Relaxed structures: Fm-3m SrO(100) on C2/c Y2MoO6(100)

9 cells of SrO(100) on 2 of Y2MoO6(100), with [01-1] along [001]; the film is strained by +0.5% and −2.3% in the plane and +0.7% along its normal. The learned potential PET-MAD placed the film on the substrate, for up to three pairs of terminations. DFT then relaxed up to 6 Å on each side of the interface, with the rest of the substrate held and the rest of the film rigid, and the same atoms of each slab alone.

The interface (24 Mo, 207 O, 63 Sr and 48 Y atoms), relaxed in r2SCAN+rVV10:
342
Lattice="10.6698 0 0 0 10.9804 0 0 0 56" pbc="T T F"
O 3.603 5.005 7.605
O 8.938 5.005 7.605
O 0.936 5.978 7.608
O 6.271 5.978 7.608
O 0.017 2.882 7.704
O 5.352 2.882 7.704
O 2.686 8.1 7.704
O 8.021 8.1 7.704
Mo 4.388 4.005 8.718
Mo 9.723 4.005 8.718
Mo 1.724 6.979 8.718
Mo 7.059 6.979 8.718
Y 1.41 1.5 8.895
Y 6.745 1.5 8.895
Y 4.078 9.481 8.896
Y 9.413 9.481 8.896
O 3.019 3.053 9.513
O 8.354 3.053 9.513
O 0.352 7.928 9.513
O 5.687 7.928 9.513
O 2.925 0.168 9.722
O 8.26 0.168 9.722
O 0.258 10.813 9.716
O 5.593 10.813 9.716
O 5.158 5.09 9.984
O 10.492 5.09 9.984
O 2.49 5.893 9.986
O 7.825 5.893 9.986
O 0.397 2.539 10.342
O 5.732 2.539 10.342
O 3.063 8.442 10.341
O 8.398 8.442 10.341
Y 4.266 6.885 11.249
Y 9.601 6.885 11.249
Y 4.227 1.208 11.294
Y 9.562 1.208 11.294
Y 1.598 4.097 11.251
Y 6.933 4.097 11.251
Y 1.561 9.774 11.291
Y 6.896 9.774 11.291
O 2.837 2.594 12.395
O 8.172 2.594 12.395
O 0.168 8.388 12.395
O 5.503 8.388 12.395
O 3.375 5.149 12.522
O 8.71 5.149 12.522
O 0.707 5.832 12.521
O 6.042 5.832 12.521
O 0.273 0.193 12.675
O 5.608 0.193 12.675
O 2.94 10.788 12.676
O 8.275 10.788 12.676
O 0.076 3.07 12.919
O 5.411 3.07 12.919
O 2.744 7.911 12.919
O 8.079 7.911 12.919
Mo 4.012 3.936 13.672
Mo 9.347 3.936 13.672
Mo 1.344 7.044 13.672
Mo 6.679 7.044 13.672
Y 1.73 1.275 13.896
Y 7.064 1.275 13.896
Y 4.397 9.706 13.896
Y 9.732 9.706 13.896
O 2.785 3.242 14.833
O 8.119 3.242 14.833
O 0.117 7.738 14.833
O 5.452 7.738 14.833
O 4.827 4.932 14.931
O 10.162 4.932 14.931
O 2.159 6.049 14.931
O 7.494 6.049 14.931
O 3.52 0.559 15.38
O 8.855 0.559 15.38
O 0.852 10.422 15.38
O 6.187 10.422 15.38
O 0.227 2.248 15.479
O 5.562 2.248 15.479
O 2.895 8.732 15.479
O 8.23 8.732 15.479
Y 1.282 4.216 16.415
Y 6.617 4.216 16.415
Y 3.95 6.765 16.415
Y 9.284 6.765 16.415
Mo 4.335 1.554 16.639
Mo 9.67 1.554 16.639
Mo 1.667 9.427 16.639
Mo 7.002 9.427 16.639
O 2.936 2.421 17.392
O 8.27 2.421 17.392
O 0.268 8.56 17.392
O 5.603 8.56 17.392
O 2.734 5.289 17.609
O 8.069 5.289 17.609
O 0.066 5.691 17.609
O 5.401 5.691 17.609
O 4.976 0.342 17.79
O 10.311 0.342 17.79
O 2.309 10.639 17.79
O 7.644 10.639 17.79
O 0.18 2.897 17.898
O 5.515 2.897 17.898
O 2.848 8.083 17.898
O 8.182 8.083 17.898
Y 1.448 1.484 19.028
Y 6.783 1.484 19.028
Y 4.116 4.308 19.028
Y 9.451 4.308 19.028
Y 1.448 6.672 19.028
Y 6.783 6.672 19.028
Y 4.116 9.496 19.028
Y 9.451 9.496 19.028
O 2.717 2.897 20.158
O 8.052 2.897 20.158
O 0.049 8.083 20.158
O 5.384 8.083 20.158
O 3.255 0.342 20.266
O 8.59 0.342 20.266
O 0.588 10.639 20.266
O 5.923 10.639 20.266
O 0.163 5.289 20.447
O 5.498 5.289 20.447
O 2.831 5.691 20.447
O 8.166 5.691 20.447
O 5.296 2.421 20.663
O 10.631 2.421 20.663
O 2.629 8.56 20.663
O 7.964 8.56 20.663
Mo 3.897 1.554 21.416
Mo 9.232 1.554 21.416
Mo 1.23 9.427 21.416
Mo 6.564 9.427 21.416
Y 1.615 4.216 21.64
Y 6.95 4.216 21.64
Y 4.282 6.765 21.64
Y 9.617 6.765 21.64
O 2.67 2.248 22.577
O 8.005 2.248 22.577
O 0.002 8.732 22.577
O 5.337 8.732 22.577
O 4.712 0.559 22.675
O 10.047 0.559 22.675
O 2.045 10.422 22.675
O 7.38 10.422 22.675
O 3.405 4.932 23.124
O 8.74 4.932 23.124
O 0.738 6.049 23.124
O 6.072 6.049 23.124
O 0.113 3.242 23.223
O 5.447 3.242 23.223
O 2.78 7.738 23.223
O 8.115 7.738 23.223
Y 1.167 1.275 24.159
Y 6.502 1.275 24.159
Y 3.835 9.706 24.159
Y 9.17 9.706 24.159
Mo 4.22 3.936 24.383
Mo 9.555 3.936 24.383
Mo 1.553 7.044 24.383
Mo 6.888 7.044 24.383
O 2.83 3.064 25.12
O 8.158 3.071 25.124
O 0.172 7.923 25.138
O 5.492 7.91 25.107
O 10.621 10.785 25.334
O 2.622 0.191 25.364
O 7.956 0.203 25.364
O 5.297 10.779 25.359
O 4.881 5.139 25.521
O 10.191 5.159 25.515
O 2.209 5.826 25.511
O 7.524 5.84 25.534
O 0.06 2.599 25.663
O 5.408 2.59 25.661
O 2.749 8.375 25.659
O 8.083 8.392 25.681
Y 4.024 1.192 26.729
Y 1.302 9.757 26.715
Y 9.302 1.222 26.759
Y 6.678 4.048 26.831
Y 1.312 4.075 26.776
Y 4.022 6.886 26.775
Y 9.331 6.94 26.845
Y 6.717 9.812 26.765
O 2.534 2.533 27.789
O 5.298 8.393 27.78
O 7.946 2.613 27.857
O 0.449 5.877 27.933
O 10.632 8.376 27.878
O 3.149 4.998 27.953
O 8.429 5.137 28.009
O 5.781 5.888 28.037
O 0.031 0.17 28.144
O 5.361 0.146 28.204
O 2.666 10.769 28.264
O 8.054 10.809 28.291
O 5.212 2.943 28.51
O 2.693 7.867 28.49
O 10.622 3.071 28.59
O 7.924 7.963 28.684
Y 4.217 9.578 29.147
Y 1.47 1.345 29.169
Mo 3.767 3.799 29.192
Mo 9.165 3.985 29.226
Mo 1.226 7.01 29.16
Mo 6.453 7.062 29.263
Y 6.826 1.297 29.369
Y 9.617 9.713 29.38
O 1.884 5.806 30.219
O 2.909 2.655 30.357
O 8.199 2.995 30.362
O 4.5 4.827 30.356
O 9.832 5.115 30.356
O 7.102 5.989 30.443
O 0.459 8.091 30.352
O 5.408 8.073 30.366
O 6.419 0.555 31.393
O 9.977 10.637 31.365
Sr 4.687 2.054 32.528
O 2.96 -0.001 32.647
Sr 8.287 1.986 32.603
Sr 1.181 5.55 32.611
Sr 8.341 5.452 32.587
Sr 1.196 9.096 32.585
Sr 4.808 5.594 32.68
Sr 8.358 8.966 32.722
Sr 4.757 9.076 32.733
Sr 1.355 2.06 32.762
O 10.144 3.568 32.915
O 6.533 3.665 32.934
O 3.001 7.45 32.884
O 2.965 3.791 33.009
O 10.03 7.344 32.968
O 6.588 7.419 33
Sr 3 0.03 35.239
O 8.337 9.301 35.21
O 1.208 1.817 35.263
O 4.79 1.809 35.274
O 8.331 1.766 35.256
Sr 6.545 3.707 35.32
Sr 10.105 3.716 35.324
Sr 2.976 7.348 35.324
Sr 10.115 7.316 35.348
O 1.174 9.24 35.287
O 4.809 9.239 35.281
Sr 6.533 0.057 35.45
Sr 3.019 3.747 35.373
O 1.212 5.539 35.381
O 8.336 5.5 35.39
O 4.779 5.553 35.383
Sr 6.568 7.316 35.366
Sr 10.127 0.041 35.453
O 2.997 0.038 37.927
O 6.553 0.038 37.927
O 10.11 0.038 37.927
Sr 1.218 1.869 37.927
Sr 4.775 1.869 37.927
Sr 8.331 1.869 37.927
O 2.997 3.699 37.927
O 6.553 3.699 37.927
O 10.11 3.699 37.927
Sr 1.218 5.529 37.927
Sr 4.775 5.529 37.927
Sr 8.331 5.529 37.927
O 2.997 7.359 37.927
O 6.553 7.359 37.927
O 10.11 7.359 37.927
Sr 1.218 9.189 37.927
Sr 4.775 9.189 37.927
Sr 8.331 9.189 37.927
Sr 2.997 0.038 40.519
Sr 6.553 0.038 40.519
Sr 10.11 0.038 40.519
O 1.218 1.869 40.519
O 4.775 1.869 40.519
O 8.331 1.869 40.519
Sr 2.997 3.699 40.519
Sr 6.553 3.699 40.519
Sr 10.11 3.699 40.519
O 1.218 5.529 40.519
O 4.775 5.529 40.519
O 8.331 5.529 40.519
Sr 2.997 7.359 40.519
Sr 6.553 7.359 40.519
Sr 10.11 7.359 40.519
O 1.218 9.189 40.519
O 4.775 9.189 40.519
O 8.331 9.189 40.519
O 2.997 0.038 43.11
O 6.553 0.038 43.11
O 10.11 0.038 43.11
Sr 1.218 1.869 43.11
Sr 4.775 1.869 43.11
Sr 8.331 1.869 43.11
O 2.997 3.699 43.11
O 6.553 3.699 43.11
O 10.11 3.699 43.11
Sr 1.218 5.529 43.11
Sr 4.775 5.529 43.11
Sr 8.331 5.529 43.11
O 2.997 7.359 43.11
O 6.553 7.359 43.11
O 10.11 7.359 43.11
Sr 1.218 9.189 43.11
Sr 4.775 9.189 43.11
Sr 8.331 9.189 43.11
Sr 2.997 0.04 45.702
Sr 6.554 0.04 45.702
Sr 10.11 0.04 45.702
O 1.217 1.869 45.699
O 4.774 1.869 45.699
O 8.33 1.869 45.699
Sr 2.997 3.7 45.702
Sr 6.554 3.7 45.702
Sr 10.11 3.7 45.702
O 1.217 5.53 45.699
O 4.774 5.53 45.699
O 8.33 5.53 45.699
Sr 2.997 7.36 45.702
Sr 6.554 7.36 45.702
Sr 10.11 7.36 45.702
O 1.217 9.19 45.699
O 4.774 9.19 45.699
O 8.33 9.19 45.699
O 2.995 0.034 48.191
O 6.552 0.034 48.191
O 10.108 0.034 48.191
O 2.995 3.695 48.191
O 6.552 3.695 48.191
O 10.108 3.695 48.191
O 2.995 7.355 48.191
O 6.552 7.355 48.191
O 10.108 7.355 48.191
Sr 1.218 1.868 48.266
Sr 4.774 1.868 48.266
Sr 8.331 1.868 48.266
Sr 1.218 5.528 48.266
Sr 4.774 5.528 48.266
Sr 8.331 5.528 48.266
Sr 1.218 9.188 48.266
Sr 4.774 9.188 48.266
Sr 8.331 9.188 48.266

The strained slab of Fm-3m SrO(100) alone (63 O and 63 Sr atoms), relaxed in r2SCAN+rVV10:
126
Lattice="10.6698 0 0 0 10.9804 0 0 0 28.8" pbc="T T F"
O 3.071 0.022 6.731
O 6.628 0.022 6.731
O 10.184 0.022 6.731
Sr 1.293 1.853 6.67
Sr 4.85 1.853 6.67
Sr 8.406 1.853 6.67
O 3.071 3.682 6.731
O 6.628 3.682 6.731
O 10.184 3.682 6.731
Sr 1.293 5.513 6.67
Sr 4.85 5.513 6.67
Sr 8.406 5.513 6.67
O 3.071 7.342 6.731
O 6.628 7.342 6.731
O 10.184 7.342 6.731
Sr 1.293 9.174 6.67
Sr 4.85 9.174 6.67
Sr 8.406 9.174 6.67
Sr 3.071 0.024 9.228
Sr 6.628 0.024 9.228
Sr 10.185 0.024 9.228
O 1.293 1.854 9.202
O 4.85 1.854 9.202
O 8.406 1.854 9.202
Sr 3.071 3.684 9.228
Sr 6.628 3.684 9.228
Sr 10.185 3.684 9.228
O 1.293 5.514 9.202
O 4.85 5.514 9.202
O 8.406 5.514 9.202
Sr 3.071 7.344 9.228
Sr 6.628 7.344 9.228
Sr 10.185 7.344 9.228
O 1.293 9.174 9.202
O 4.85 9.174 9.202
O 8.406 9.174 9.202
O 3.072 0.024 11.808
O 6.629 0.024 11.808
O 10.185 0.024 11.808
Sr 1.294 1.854 11.808
Sr 4.85 1.854 11.808
Sr 8.407 1.854 11.808
O 3.072 3.684 11.808
O 6.629 3.684 11.808
O 10.185 3.684 11.808
Sr 1.294 5.514 11.808
Sr 4.85 5.514 11.808
Sr 8.407 5.514 11.808
O 3.072 7.344 11.808
O 6.629 7.344 11.808
O 10.185 7.344 11.808
Sr 1.294 9.174 11.808
Sr 4.85 9.174 11.808
Sr 8.407 9.174 11.808
Sr 3.072 0.024 14.4
Sr 6.629 0.024 14.4
Sr 10.185 0.024 14.4
O 1.294 1.854 14.4
O 4.85 1.854 14.4
O 8.407 1.854 14.4
Sr 3.072 3.684 14.4
Sr 6.629 3.684 14.4
Sr 10.185 3.684 14.4
O 1.294 5.514 14.4
O 4.85 5.514 14.4
O 8.407 5.514 14.4
Sr 3.072 7.344 14.4
Sr 6.629 7.344 14.4
Sr 10.185 7.344 14.4
O 1.294 9.174 14.4
O 4.85 9.174 14.4
O 8.407 9.174 14.4
O 3.072 0.024 16.992
O 6.629 0.024 16.992
O 10.185 0.024 16.992
Sr 1.294 1.854 16.992
Sr 4.85 1.854 16.992
Sr 8.407 1.854 16.992
O 3.072 3.684 16.992
O 6.629 3.684 16.992
O 10.185 3.684 16.992
Sr 1.294 5.514 16.992
Sr 4.85 5.514 16.992
Sr 8.407 5.514 16.992
O 3.072 7.344 16.992
O 6.629 7.344 16.992
O 10.185 7.344 16.992
Sr 1.294 9.174 16.992
Sr 4.85 9.174 16.992
Sr 8.407 9.174 16.992
Sr 3.073 0.025 19.583
Sr 6.629 0.025 19.583
Sr 10.186 0.025 19.583
O 1.293 1.855 19.58
O 4.849 1.855 19.58
O 8.406 1.855 19.58
Sr 3.073 3.685 19.583
Sr 6.629 3.685 19.583
Sr 10.186 3.685 19.583
O 1.293 5.515 19.58
O 4.849 5.515 19.58
O 8.406 5.515 19.58
Sr 3.073 7.345 19.583
Sr 6.629 7.345 19.583
Sr 10.186 7.345 19.583
O 1.293 9.175 19.58
O 4.849 9.175 19.58
O 8.406 9.175 19.58
O 3.071 0.02 22.072
O 6.627 0.02 22.072
O 10.184 0.02 22.072
Sr 1.293 1.853 22.148
Sr 4.85 1.853 22.148
Sr 8.407 1.853 22.148
O 3.071 3.68 22.072
O 6.627 3.68 22.072
O 10.184 3.68 22.072
Sr 1.293 5.514 22.148
Sr 4.85 5.514 22.148
Sr 8.407 5.514 22.148
O 3.071 7.34 22.072
O 6.627 7.34 22.072
O 10.184 7.34 22.072
Sr 1.293 9.174 22.148
Sr 4.85 9.174 22.148
Sr 8.407 9.174 22.148
